Relaxed structures: Bi2Te2S on PtSe2

In the stack, the two sheets are strained by up to about 3% to share a cell.

The stack (Bi6Pt4S3Se8Te6), relaxed in r2SCAN+rVV10:
27
Lattice="7.3633 0 0 -3.6816 6.3768 0 0 0 27.1785" pbc="T T F"
Se 0.004 2.124 6.994
Se 3.682 2.126 6.996
Se -1.843 5.312 6.995
Se 1.839 5.316 6.995
Pt 0 0 8.326
Pt 3.68 0 8.327
Pt -1.838 3.187 8.326
Pt 1.841 3.19 8.326
Se 3.692 4.248 9.647
Se 1.836 1.069 9.654
Se 5.516 1.057 9.658
Se 0.001 4.254 9.664
Te 2.771 0.164 13.129
Te -0.914 2.301 13.125
Te 2.754 4.423 13.135
Bi 0.31 0.171 14.912
Bi 3.992 2.294 14.911
Bi 0.31 4.422 14.91
S 5.221 0.172 16.651
S 1.539 2.292 16.656
S -2.149 4.422 16.655
Bi 2.764 0.171 18.4
Bi -0.917 2.295 18.4
Bi 2.765 4.421 18.4
Te 0.31 0.17 20.175
Te 3.992 2.296 20.175
Te 0.31 4.421 20.175
